Relaxed structures from a DFT study of an adlayer of iPr-dad on Ni/Si-terminated NiSi(111)

They can include metastable forms and reference structures, such as a clean host or a free molecule. Learned potentials proposed many of the starting structures, and made any amorphous part.

A slab (C24H48N6Ni56Si64), relaxed in rev-vdW-DF2 with the first 68 atoms held:
198
Lattice="12.7812 0 0 -2.3901 12.0786 0 0 0 27.5" pbc="T T F"
Si 12.391 1.375 6
Si 5.402 4.395 6
Si 11.195 7.415 6
Si 4.207 10.434 6
Ni 7.761 0.351 6.214
Ni 0.773 3.371 6.214
Ni 6.566 6.391 6.214
Ni -0.422 9.41 6.214
Si 2.795 2.331 6.349
Si 8.588 5.351 6.349
Si 1.6 8.37 6.349
Si 7.393 11.39 6.349
Si 8.068 2.721 6.425
Si 1.08 5.741 6.425
Si 6.873 8.76 6.425
Si -0.115 11.78 6.425
Ni 10.09 1.681 6.56
Ni 3.102 4.701 6.56
Ni 8.895 7.721 6.56
Ni 1.907 10.74 6.56
Si 5.46 0.657 6.774
Si 11.253 3.677 6.774
Si 4.265 6.697 6.774
Si 10.058 9.716 6.774
Ni 4.741 2.824 7.511
Ni 10.534 5.844 7.511
Ni 3.546 8.863 7.511
Ni 9.339 11.883 7.511
Ni 1.213 1.257 7.78
Ni 7.007 4.277 7.78
Ni 0.018 7.296 7.78
Ni 5.811 10.316 7.78
Si 7.483 0.404 8.517
Si 0.494 3.424 8.517
Si 6.288 6.443 8.517
Si -0.701 9.463 8.517
Ni 8.646 2.4 8.731
Ni 1.658 5.42 8.731
Ni 7.451 8.439 8.731
Ni 0.463 11.459 8.731
Si 10.668 1.36 8.866
Si 3.16 1.75 8.942
Si 3.68 4.379 8.866
Si 8.953 4.77 8.942
Si 9.473 7.399 8.866
Si 1.965 7.789 8.942
Si 2.485 10.419 8.866
Si 7.758 10.809 8.942
Ni 5.182 0.71 9.077
Ni 10.975 3.73 9.077
Ni 3.987 6.749 9.077
Ni 9.78 9.769 9.077
Si 6.345 2.706 9.291
Si -0.643 5.725 9.291
Si 5.15 8.745 9.291
Si -1.838 11.765 9.291
Ni -0.167 1.853 10.028
Ni 5.627 4.873 10.028
Ni -1.362 7.892 10.028
Ni 4.432 10.912 10.028
Ni 9.087 0.286 10.296
Ni 2.099 3.305 10.296
Ni 7.892 6.325 10.296
Ni 0.903 9.345 10.296
Si 8.368 2.453 11.033
Si 1.38 5.472 11.033
Si 7.173 8.492 11.033
Si 0.185 11.512 11.033
Ni 3.738 1.444 11.242
Ni 2.527 7.484 11.246
Ni 8.337 10.47 11.231
Ni 9.548 4.468 11.261
Si 5.745 0.377 11.393
Si 11.531 3.379 11.418
Si 4.515 6.405 11.411
Si 9.847 6.809 11.448
Si 10.345 9.422 11.42
Si 11.028 0.747 11.453
Si 4.027 3.816 11.497
Si 2.851 9.84 11.466
Ni 6.052 2.753 11.602
Ni -0.914 5.747 11.601
Ni 4.859 8.771 11.569
Ni -2.108 11.779 11.569
Si 1.468 1.71 11.705
Si 7.274 4.715 11.722
Si 0.259 7.763 11.731
Si 6.049 10.774 11.778
Ni 7.702 0.849 12.502
Ni 6.441 6.911 12.536
Ni 0.617 3.936 12.67
Ni -0.561 9.967 12.693
Ni 9.936 2.267 12.838
Ni 8.742 8.314 12.834
Ni 1.769 11.389 12.837
Ni 2.99 5.383 12.943
Si 3.348 1.345 13.629
Si 2.214 7.439 13.621
Si 8.016 10.369 13.633
Ni 11.529 0.384 13.679
Ni 4.488 3.42 13.74
Si 9.182 4.331 13.653
Ni 10.304 6.41 13.691
Ni 3.365 9.478 13.712
Ni 1.037 1.643 13.843
Ni 6.853 4.435 13.855
Ni -0.1 7.716 13.896
Si 3.752 11.844 13.942
Si 6.391 2.218 13.969
Si 11.838 2.679 14.041
Si -0.33 5.529 14.048
Si 5.017 5.724 14.032
Si 5.39 8.436 13.994
Si 10.655 8.7 14.034
Ni 5.682 10.662 13.979
Si -1.593 11.545 13.991
Si 9.299 0.486 14.241
Si 2.275 3.558 14.22
Si 8.008 6.506 14.175
Si 1.14 9.655 14.255
N 5.526 7.131 15.456
N 11.661 3.472 15.615
N 10.741 9.386 15.656
C -0.344 4.697 15.832
C 7.015 7.018 15.796
C -1.534 10.722 15.849
H 9.808 2.66 16.048
N 1.926 3.684 16.044
N 0.896 10.299 16.005
H 3.033 6.152 16.103
H 7.365 8.031 16.055
H 4.867 0.425 16.18
H 2.75 7.901 16.176
H 3.333 2.2 16.316
H -0.912 5.411 16.446
H 9.584 7.854 16.399
H 2.905 9.968 16.362
C -0.211 10.899 16.403
H -2.245 11.358 16.398
H 11.619 0.985 16.619
C 10.712 2.962 16.621
C 0.896 4.324 16.562
H 4.529 4.301 16.702
C 3.27 7.067 16.661
H 8.356 10.077 16.728
C 4.768 7.29 16.765
C 10.092 8.746 16.811
H 4.937 9.467 16.807
H 6.831 5.087 16.856
C 2.085 10.472 16.897
C 2.855 2.952 16.967
C 7.225 6.117 16.97
H 9.829 4.893 17.132
C 2.495 11.927 17.117
H -0.102 11.648 17.198
C 11.22 1.71 17.345
H -0.904 7.62 17.341
H 5.141 6.471 17.402
C 3.957 3.841 17.521
C 5.132 8.601 17.46
C 9.037 9.636 17.475
H 3.525 11.955 17.504
H 1.302 1.592 17.647
C 10.276 4.016 17.624
H 0.888 4.448 17.653
H 2.868 6.955 17.681
H 6.191 8.621 17.75
C 11.116 8.247 17.834
H 4.239 0.344 17.856
H 10.395 1.223 17.89
N 7.795 6.556 18.024
H 9.5 10.459 18.044
H 12.008 1.97 18.069
C 2.097 2.222 18.071
H 4.651 3.221 18.109
H 1.505 8.738 18.099
H 3.552 4.627 18.178
H 8.449 9.025 18.173
C 1.814 9.782 18.235
H 9.525 3.568 18.289
H 11.116 4.352 18.257
H -1.154 9.091 18.323
H 7.348 3.778 18.444
H 4.535 8.702 18.378
H 2.797 1.587 18.632
H 10.61 7.656 18.614
H 1.643 2.911 18.8
H 1.013 10.307 18.779
H 2.717 9.809 18.861
C 7.923 5.752 19.239
C 7.127 4.448 19.287
H 6.047 4.662 19.278
H 8.999 5.523 19.344
H 7.355 3.905 20.216
H 6.476 6.943 20.344
C 7.538 6.662 20.413
H 8.135 7.584 20.397
H 7.7 6.15 21.373

A slab (C32H64N8Ni56Si64), relaxed in rev-vdW-DF2 with the first 68 atoms held:
224
Lattice="12.7812 0 0 -2.3901 12.0786 0 0 0 27.5" pbc="T T F"
Si 12.391 1.375 6
Si 5.402 4.395 6
Si 11.195 7.415 6
Si 4.207 10.434 6
Ni 7.761 0.351 6.214
Ni 0.773 3.371 6.214
Ni 6.566 6.391 6.214
Ni -0.422 9.41 6.214
Si 2.795 2.331 6.349
Si 8.588 5.351 6.349
Si 1.6 8.37 6.349
Si 7.393 11.39 6.349
Si 8.068 2.721 6.425
Si 1.08 5.741 6.425
Si 6.873 8.76 6.425
Si -0.115 11.78 6.425
Ni 10.09 1.681 6.56
Ni 3.102 4.701 6.56
Ni 8.895 7.721 6.56
Ni 1.907 10.74 6.56
Si 5.46 0.657 6.774
Si 11.253 3.677 6.774
Si 4.265 6.697 6.774
Si 10.058 9.716 6.774
Ni 4.741 2.824 7.511
Ni 10.534 5.844 7.511
Ni 3.546 8.863 7.511
Ni 9.339 11.883 7.511
Ni 1.213 1.257 7.78
Ni 7.007 4.277 7.78
Ni 0.018 7.296 7.78
Ni 5.811 10.316 7.78
Si 7.483 0.404 8.517
Si 0.494 3.424 8.517
Si 6.288 6.443 8.517
Si -0.701 9.463 8.517
Ni 8.646 2.4 8.731
Ni 1.658 5.42 8.731
Ni 7.451 8.439 8.731
Ni 0.463 11.459 8.731
Si 10.668 1.36 8.866
Si 3.16 1.75 8.942
Si 3.68 4.379 8.866
Si 8.953 4.77 8.942
Si 9.473 7.399 8.866
Si 1.965 7.789 8.942
Si 2.485 10.419 8.866
Si 7.758 10.809 8.942
Ni 5.182 0.71 9.077
Ni 10.975 3.73 9.077
Ni 3.987 6.749 9.077
Ni 9.78 9.769 9.077
Si 6.345 2.706 9.291
Si -0.643 5.725 9.291
Si 5.15 8.745 9.291
Si -1.838 11.765 9.291
Ni -0.167 1.853 10.028
Ni 5.627 4.873 10.028
Ni -1.362 7.892 10.028
Ni 4.432 10.912 10.028
Ni 9.087 0.286 10.296
Ni 2.099 3.305 10.296
Ni 7.892 6.325 10.296
Ni 0.903 9.345 10.296
Si 8.368 2.453 11.033
Si 1.38 5.472 11.033
Si 7.173 8.492 11.033
Si 0.185 11.512 11.033
Ni 3.724 1.448 11.228
Ni 9.555 4.45 11.241
Ni 2.529 7.487 11.228
Ni 8.36 10.49 11.241
Si 5.698 0.358 11.405
Si 11.044 0.766 11.449
Si 11.558 3.385 11.431
Si 4.503 6.397 11.405
Si 9.849 6.806 11.449
Si 10.363 9.425 11.431
Si 4.024 3.808 11.509
Si 2.829 9.847 11.509
Ni 6.044 2.737 11.576
Ni -0.91 5.751 11.606
Ni 4.849 8.777 11.576
Ni -2.105 11.791 11.606
Si 1.456 1.73 11.724
Si 7.277 4.703 11.695
Si 0.261 7.769 11.724
Si 6.082 10.743 11.695
Ni 7.639 0.84 12.515
Ni 6.444 6.879 12.515
Ni 0.637 3.946 12.71
Ni -0.558 9.986 12.71
Ni 9.945 2.289 12.821
Ni 8.75 8.328 12.821
Ni 2.992 5.354 12.952
Ni 1.797 11.394 12.952
Si 3.364 1.375 13.582
Si 9.196 4.355 13.609
Si 2.169 7.414 13.582
Si 8.001 10.394 13.609
Ni 11.499 0.404 13.703
Ni 10.304 6.443 13.703
Ni 4.532 3.397 13.776
Ni 6.888 4.484 13.84
Ni 3.337 9.436 13.776
Ni 5.693 10.524 13.84
Ni 1.058 1.681 13.878
Ni -0.137 7.721 13.878
Si 6.522 2.303 13.969
Si -0.353 5.546 14.037
Si 5.025 5.688 14.014
Si 5.328 8.342 13.969
Si -1.548 11.586 14.037
Si 3.83 11.728 14.014
Si 11.84 2.685 14.082
Si 10.645 8.724 14.082
Si 9.219 0.505 14.166
Si 8.024 6.544 14.166
Si 2.296 3.576 14.333
Si 1.101 9.616 14.333
N 6.731 1.035 15.429
N 5.536 7.073 15.429
N 10.513 9.529 15.65
N 11.708 3.489 15.65
C 8.213 0.998 15.786
C 7.018 7.036 15.787
H 3.944 1.377 15.87
C -0.387 4.76 15.852
H 2.748 7.416 15.87
C -1.583 10.799 15.852
H 8.489 2.032 16.034
H 3.291 5.748 16.014
H 7.294 8.069 16.037
H 2.097 11.787 16.014
H 9.018 4.114 16.137
H 7.822 10.152 16.138
N 1.922 3.9 16.17
N 0.727 9.939 16.17
H 10.401 2.063 16.3
H 9.205 8.102 16.297
H -1.024 5.464 16.415
H -2.22 11.504 16.415
C 4.515 0.689 16.499
C 3.319 6.728 16.498
C 0.86 4.552 16.601
C -0.335 10.591 16.601
C 5.938 1.123 16.701
H 3.696 2.982 16.68
C 10.815 3.001 16.706
C 4.742 7.162 16.701
H 2.501 9.021 16.68
C 9.619 9.039 16.705
H 5.792 3.292 16.752
H 6.955 5.1 16.849
H 4.598 9.331 16.752
H 5.761 11.143 16.852
C 8.435 0.129 16.98
C 9.673 3.964 17.009
C 7.239 6.164 16.979
C 8.477 10.002 17.01
H 1.686 1.444 17.096
H 0.491 7.483 17.096
C 2.811 3.313 17.231
C 1.616 9.352 17.231
H 10.044 4.956 17.309
H 8.849 10.994 17.31
H 6.381 0.363 17.367
C 6.117 2.463 17.401
H 5.185 6.403 17.367
C 4.921 8.502 17.401
H 4.023 0.605 17.47
H 2.827 6.644 17.469
H 7.169 2.617 17.676
H 0.879 4.871 17.651
H 5.973 8.656 17.676
H -0.317 10.91 17.651
H 12.239 1.811 17.828
H 9.072 3.563 17.837
H 11.043 7.847 17.824
H 7.876 9.601 17.838
C 2.081 2.129 17.863
C 0.885 8.168 17.863
C 11.514 2.615 18.005
H 4.071 4.928 18.025
C 10.318 8.65 18.003
H 2.877 10.966 18.025
N 8.856 0.59 18.097
N 7.659 6.622 18.098
H 5.527 2.478 18.331
H 4.331 8.518 18.331
C 3.288 4.24 18.354
C 2.092 10.279 18.354
H 2.755 1.579 18.534
H 1.249 2.498 18.473
H 12.028 3.478 18.46
H 1.56 7.618 18.534
H 0.053 8.537 18.473
H 10.832 9.512 18.46
H 10.759 2.249 18.713
H 9.564 8.282 18.71
H 2.473 4.815 18.818
H 1.278 10.855 18.817
H 7.525 4.667 18.924
H 6.331 10.715 18.928
H 3.717 3.61 19.146
H 2.521 9.649 19.147
C 7.669 5.718 19.249
C 6.476 11.767 19.251
H 9.849 5.624 19.383
H 8.656 11.673 19.384
H 5.529 5.97 19.633
H 4.336 12.023 19.636
C 8.981 5.828 20.025
C 7.788 11.878 20.025
C 7.688 0.082 20.152
C 6.49 6.107 20.151
H 10.292 0.81 20.445
H 7.773 1.141 20.441
H 9.094 6.839 20.445
H 6.574 7.165 20.444
H 8.99 5.106 20.855
H 7.797 11.157 20.857
H 6.483 5.489 21.061
H 5.29 11.546 21.065

A slab (C32H64N8Ni56Si64), relaxed in rev-vdW-DF2 with the first 68 atoms held:
224
Lattice="12.7812 0 0 -2.3901 12.0786 0 0 0 27.5" pbc="T T F"
Si 12.391 1.375 6
Si 5.402 4.395 6
Si 11.195 7.415 6
Si 4.207 10.434 6
Ni 7.761 0.351 6.214
Ni 0.773 3.371 6.214
Ni 6.566 6.391 6.214
Ni -0.422 9.41 6.214
Si 2.795 2.331 6.349
Si 8.588 5.351 6.349
Si 1.6 8.37 6.349
Si 7.393 11.39 6.349
Si 8.068 2.721 6.425
Si 1.08 5.741 6.425
Si 6.873 8.76 6.425
Si -0.115 11.78 6.425
Ni 10.09 1.681 6.56
Ni 3.102 4.701 6.56
Ni 8.895 7.721 6.56
Ni 1.907 10.74 6.56
Si 5.46 0.657 6.774
Si 11.253 3.677 6.774
Si 4.265 6.697 6.774
Si 10.058 9.716 6.774
Ni 4.741 2.824 7.511
Ni 10.534 5.844 7.511
Ni 3.546 8.863 7.511
Ni 9.339 11.883 7.511
Ni 1.213 1.257 7.78
Ni 7.007 4.277 7.78
Ni 0.018 7.296 7.78
Ni 5.811 10.316 7.78
Si 7.483 0.404 8.517
Si 0.494 3.424 8.517
Si 6.288 6.443 8.517
Si -0.701 9.463 8.517
Ni 8.646 2.4 8.731
Ni 1.658 5.42 8.731
Ni 7.451 8.439 8.731
Ni 0.463 11.459 8.731
Si 10.668 1.36 8.866
Si 3.16 1.75 8.942
Si 3.68 4.379 8.866
Si 8.953 4.77 8.942
Si 9.473 7.399 8.866
Si 1.965 7.789 8.942
Si 2.485 10.419 8.866
Si 7.758 10.809 8.942
Ni 5.182 0.71 9.077
Ni 10.975 3.73 9.077
Ni 3.987 6.749 9.077
Ni 9.78 9.769 9.077
Si 6.345 2.706 9.291
Si -0.643 5.725 9.291
Si 5.15 8.745 9.291
Si -1.838 11.765 9.291
Ni -0.167 1.853 10.028
Ni 5.627 4.873 10.028
Ni -1.362 7.892 10.028
Ni 4.432 10.912 10.028
Ni 9.087 0.286 10.296
Ni 2.099 3.305 10.296
Ni 7.892 6.325 10.296
Ni 0.903 9.345 10.296
Si 8.368 2.453 11.033
Si 1.38 5.472 11.033
Si 7.173 8.492 11.033
Si 0.185 11.512 11.033
Ni 3.72 1.45 11.235
Ni 9.551 4.457 11.241
Ni 2.521 7.489 11.226
Ni 8.354 10.485 11.242
Si 5.712 0.376 11.391
Si 11.554 3.383 11.433
Si 4.503 6.398 11.409
Si 10.356 9.409 11.442
Si 11.033 0.778 11.459
Si 4.023 3.809 11.513
Si 9.838 6.819 11.479
Si 2.834 9.853 11.484
Ni 6.046 2.745 11.582
Ni -0.921 5.747 11.596
Ni 4.853 8.774 11.568
Ni -2.135 11.779 11.551
Si 1.444 1.718 11.739
Si 7.276 4.708 11.7
Si 0.242 7.778 11.74
Si 6.077 10.745 11.692
Ni 7.638 0.852 12.527
Ni 6.449 6.882 12.523
Ni 0.632 3.95 12.715
Ni -0.565 9.982 12.725
Ni 9.945 2.3 12.837
Ni 8.769 8.357 12.884
Ni 1.813 11.417 12.907
Ni 2.985 5.362 12.952
Si 3.38 1.378 13.595
Si 9.193 4.37 13.61
Si 2.16 7.433 13.565
Si 8.014 10.412 13.614
Ni 11.485 0.424 13.732
Ni 10.294 6.456 13.729
Ni 3.365 9.44 13.721
Ni 4.532 3.402 13.783
Ni 6.875 4.489 13.844
Ni 5.704 10.536 13.838
Ni 1.062 1.684 13.905
Ni -0.152 7.751 13.891
Si -1.628 11.59 13.856
Si 6.512 2.301 13.998
Si -0.358 5.565 14.028
Si 5.006 5.698 14.03
Si 5.356 8.353 13.954
Si 3.831 11.732 14.024
Si 11.839 2.71 14.093
Si 9.21 0.518 14.173
Si 8.004 6.547 14.196
Si 2.301 3.586 14.329
Si 10.615 8.747 14.251
Si 1.147 9.683 14.288
N 5.494 7.102 15.433
N 6.736 1.016 15.459
N 11.716 3.514 15.661
C 8.224 1.002 15.795
C 6.969 7.016 15.813
H 2.713 7.475 15.839
H 3.955 1.239 15.948
C -0.369 4.783 15.851
H 8.491 2.041 16.034
N 10.529 9.337 15.972
N 0.711 9.969 15.978
H 7.786 9.974 16.042
H 8.995 4.115 16.098
H 3.235 5.806 16.068
H 7.26 8.034 16.092
N 1.939 3.908 16.16
H 2.137 11.658 16.188
C -1.664 10.536 16.335
C -0.345 10.846 16.282
H 10.414 2.097 16.35
H -0.996 5.488 16.422
H 0.582 7.255 16.373
C 3.265 6.808 16.505
H -0.086 11.878 16.534
C 4.556 0.597 16.6
H 3.674 2.909 16.648
C 0.879 4.553 16.598
H 9.14 7.926 16.565
H 4.419 9.425 16.602
C 10.811 3.056 16.723
C 4.68 7.266 16.693
H 10.458 11.328 16.719
C 5.973 1.066 16.752
H 5.782 3.227 16.811
H 6.833 5.063 16.838
C 9.486 8.903 16.929
H 2.277 8.963 16.861
H 5.808 11.156 16.876
C 8.477 0.143 16.99
C 9.652 4.015 16.976
C 7.143 6.117 16.993
C 8.321 9.881 17.001
C 1.236 9.181 17.122
H 1.553 1.553 17.224
C 2.833 3.319 17.217
H 10.007 5.027 17.23
C 0.448 7.881 17.27
H -0.616 8.108 17.344
C 4.792 8.658 17.301
H 8.647 10.89 17.29
H 6.443 0.307 17.4
H 5.132 6.575 17.421
C 6.139 2.407 17.452
H 2.76 6.787 17.478
H 4.093 0.571 17.593
H 5.832 8.886 17.559
H 7.193 2.584 17.703
H 0.896 4.85 17.654
H 9.053 3.644 17.819
H 7.616 9.532 17.765
H 12.244 1.942 17.917
C 2.068 2.212 17.938
H 4.194 4.914 17.858
C 11.499 2.736 18.046
N 8.914 0.617 18.095
N 7.554 6.548 18.125
H 0.757 7.312 18.164
H 4.2 8.702 18.23
C 3.399 4.28 18.262
H 5.569 2.408 18.394
H 10.66 7.805 18.438
C 10.03 8.699 18.351
H 1.949 10.796 18.428
H 11.987 3.628 18.474
C 1.266 9.938 18.455
H 2.749 1.614 18.557
H 1.319 2.651 18.609
H 2.627 4.916 18.72
H 10.613 9.573 18.682
H 0.266 10.291 18.747
H 10.741 2.385 18.756
H 7.354 4.589 18.93
H 9.181 8.564 19.033
H 6.399 10.754 18.952
H 3.836 3.678 19.071
H 1.623 9.253 19.239
C 7.532 5.632 19.266
H 8.737 11.72 19.336
C 6.554 11.808 19.258
H 9.707 5.463 19.403
H 5.402 5.964 19.652
H 4.422 12.052 19.678
C 8.846 5.69 20.045
C 7.885 11.922 20
C 7.782 0.131 20.174
C 6.367 6.053 20.171
H 10.398 0.854 20.418
H 7.862 1.196 20.443
H 8.992 6.691 20.475
H 6.493 7.103 20.481
H 7.919 11.199 20.83
H 8.828 4.959 20.867
H 6.334 5.423 21.073
H 5.407 11.611 21.098

A slab (C32H64N8Ni56Si64), relaxed in rev-vdW-DF2 with the first 68 atoms held:
224
Lattice="12.7812 0 0 -2.3901 12.0786 0 0 0 27.5" pbc="T T F"
Si 12.391 1.375 6
Si 5.402 4.395 6
Si 11.195 7.415 6
Si 4.207 10.434 6
Ni 7.761 0.351 6.214
Ni 0.773 3.371 6.214
Ni 6.566 6.391 6.214
Ni -0.422 9.41 6.214
Si 2.795 2.331 6.349
Si 8.588 5.351 6.349
Si 1.6 8.37 6.349
Si 7.393 11.39 6.349
Si 8.068 2.721 6.425
Si 1.08 5.741 6.425
Si 6.873 8.76 6.425
Si -0.115 11.78 6.425
Ni 10.09 1.681 6.56
Ni 3.102 4.701 6.56
Ni 8.895 7.721 6.56
Ni 1.907 10.74 6.56
Si 5.46 0.657 6.774
Si 11.253 3.677 6.774
Si 4.265 6.697 6.774
Si 10.058 9.716 6.774
Ni 4.741 2.824 7.511
Ni 10.534 5.844 7.511
Ni 3.546 8.863 7.511
Ni 9.339 11.883 7.511
Ni 1.213 1.257 7.78
Ni 7.007 4.277 7.78
Ni 0.018 7.296 7.78
Ni 5.811 10.316 7.78
Si 7.483 0.404 8.517
Si 0.494 3.424 8.517
Si 6.288 6.443 8.517
Si -0.701 9.463 8.517
Ni 8.646 2.4 8.731
Ni 1.658 5.42 8.731
Ni 7.451 8.439 8.731
Ni 0.463 11.459 8.731
Si 10.668 1.36 8.866
Si 3.16 1.75 8.942
Si 3.68 4.379 8.866
Si 8.953 4.77 8.942
Si 9.473 7.399 8.866
Si 1.965 7.789 8.942
Si 2.485 10.419 8.866
Si 7.758 10.809 8.942
Ni 5.182 0.71 9.077
Ni 10.975 3.73 9.077
Ni 3.987 6.749 9.077
Ni 9.78 9.769 9.077
Si 6.345 2.706 9.291
Si -0.643 5.725 9.291
Si 5.15 8.745 9.291
Si -1.838 11.765 9.291
Ni -0.167 1.853 10.028
Ni 5.627 4.873 10.028
Ni -1.362 7.892 10.028
Ni 4.432 10.912 10.028
Ni 9.087 0.286 10.296
Ni 2.099 3.305 10.296
Ni 7.892 6.325 10.296
Ni 0.903 9.345 10.296
Si 8.368 2.453 11.033
Si 1.38 5.472 11.033
Si 7.173 8.492 11.033
Si 0.185 11.512 11.033
Ni 3.725 1.446 11.23
Ni 9.552 4.45 11.246
Ni 2.536 7.487 11.234
Ni 8.356 10.494 11.249
Si 5.7 0.356 11.408
Si 11.037 0.773 11.445
Si 11.557 3.389 11.432
Si 4.516 6.404 11.403
Si 10.343 9.408 11.438
Si 4.025 3.811 11.498
Si 9.843 6.802 11.467
Si 2.835 9.841 11.508
Ni 6.042 2.735 11.574
Ni -0.914 5.753 11.61
Ni 4.857 8.772 11.577
Ni -2.115 11.782 11.601
Si 1.457 1.728 11.712
Si 7.276 4.701 11.694
Si 0.27 7.757 11.717
Si 6.08 10.746 11.7
Ni 7.635 0.846 12.527
Ni 6.462 6.875 12.538
Ni 0.64 3.954 12.699
Ni -0.542 9.962 12.652
Ni 9.943 2.296 12.823
Ni 2.976 5.353 12.942
Ni 8.732 8.318 12.852
Ni 1.793 11.383 12.953
Si 3.371 1.374 13.583
Si 9.184 4.346 13.625
Si 2.16 7.403 13.591
Si 7.984 10.405 13.618
Ni 11.502 0.408 13.683
Ni 10.303 6.44 13.73
Ni 4.521 3.393 13.758
Ni 6.862 4.472 13.83
Ni 3.361 9.408 13.769
Ni 5.699 10.537 13.847
Ni 1.071 1.721 13.864
Ni -0.154 7.727 13.869
Si -1.435 11.631 13.926
Si 6.481 2.284 13.99
Si -0.337 5.551 14.038
Si 4.988 5.706 13.97
Si 5.427 8.351 13.988
Si 3.829 11.713 14.01
Si 11.847 2.686 14.067
Si 10.634 8.736 14.072
Si 9.211 0.531 14.186
Si 8.032 6.518 14.22
Si 2.305 3.596 14.329
Si 1.108 9.6 14.3
N 6.688 0.984 15.44
N 5.573 7.115 15.473
N 10.392 9.716 15.543
N 11.733 3.487 15.637
C -1.565 10.914 15.71
C 8.177 1.02 15.806
C -0.362 4.756 15.846
H 3.858 1.196 15.928
C 6.994 6.772 15.906
H 2.749 7.212 15.873
H 8.486 9.071 15.943
H 8.398 2.073 16.04
H 2.075 11.62 15.97
H 6.312 4.751 16.134
N 0.638 9.842 16.126
H 10.31 2.15 16.207
N 1.949 3.899 16.167
H -2.125 11.694 16.246
H 9.351 4.533 16.293
H 3.507 5.683 16.268
H -1.005 5.446 16.418
C 4.472 0.496 16.503
H 7.387 7.623 16.484
C 9.356 9.421 16.535
H 4.256 9.467 16.479
C -0.433 10.475 16.543
H 3.709 2.933 16.638
C 0.877 4.522 16.61
C 3.397 6.719 16.604
C 5.885 0.96 16.716
C 10.841 2.988 16.687
C 6.838 5.517 16.742
H 0.261 7.295 16.715
C 4.761 7.348 16.72
H 2.302 8.77 16.678
H 8.59 11.464 16.669
H 5.659 3.102 16.91
H 5.862 11.175 16.881
C 8.422 0.181 17.019
H 1.69 1.416 17.027
H 10.09 7.409 16.964
C 9.821 4.019 17.145
C 2.836 3.267 17.209
C 4.809 8.804 17.162
C 1.389 9.091 17.183
H 5.855 9.15 17.172
H 6.347 0.157 17.317
C 8.893 10.635 17.324
H 4.001 0.342 17.479
C 6.02 2.251 17.498
H 5.263 6.775 17.511
C 9.763 8.314 17.5
H 12.226 1.59 17.615
H 2.907 6.716 17.583
C 0.56 7.878 17.6
H -0.586 10.521 17.63
H 9.035 3.526 17.731
H 0.866 4.769 17.679
C 2.095 2.075 17.811
H 7.058 2.454 17.785
H 10.288 4.782 17.792
C 11.545 2.401 17.904
N 7.046 5.165 17.95
H 8.029 10.34 17.934
H 9.672 10.995 18.018
H 4.176 4.795 18.077
H -0.347 8.202 18.125
H 10.58 8.661 18.149
N 8.722 0.68 18.158
H 8.918 8.067 18.154
H 4.414 8.906 18.186
H 2.551 10.665 18.17
H 1.127 7.238 18.289
H 5.433 2.192 18.427
H 1.269 2.43 18.438
H 12.111 3.179 18.442
C 3.328 4.161 18.357
C 1.801 9.904 18.411
H 2.771 1.5 18.456
H 10.784 2 18.584
H 8.699 6.258 18.659
H 6.79 7.884 18.747
H 2.529 4.786 18.781
H 0.949 10.389 18.912
C 7.718 5.904 19.015
H 6.337 10.807 19.014
H 2.249 9.213 19.14
H 3.678 3.503 19.166
C 6.326 11.874 19.325
C 6.9 7.103 19.511
H 4.142 11.865 19.49
H 8.476 11.999 19.712
H 8.533 4.056 19.838
H 5.893 6.774 19.814
C 7.412 0.048 20.094
C 9.913 0.069 20.235
C 7.957 4.93 20.173
H 7.336 1.112 20.367
H 7.388 7.555 20.388
H 9.879 1.108 20.599
H 6.992 4.568 20.562
H 8.505 5.42 20.992
H 5.001 11.524 21.015
H 7.496 11.475 21.105
